Relaxed crystal structures

LaRu2 (Fd-3m), relaxed in LDA:
{"group": "Fd-3m", "origin": 2, "cell": {"a": 7.543}, "sites": [["La", "8a", 0.125, 0.125, 0.125], ["Ru", "16d", 0.5, 0.5, 0.5]]}

SmRu2 (Fd-3m), relaxed in r2SCAN:
{"group": "Fd-3m", "origin": 2, "cell": {"a": 7.576}, "sites": [["Sm", "8a", 0.125, 0.125, 0.125], ["Ru", "16d", 0.5, 0.5, 0.5]]}

LuRu2 (Fd-3m), relaxed in r2SCAN:
{"group": "Fd-3m", "origin": 2, "cell": {"a": 7.423}, "sites": [["Lu", "8a", 0.125, 0.125, 0.125], ["Ru", "16d", 0.5, 0.5, 0.5]]}
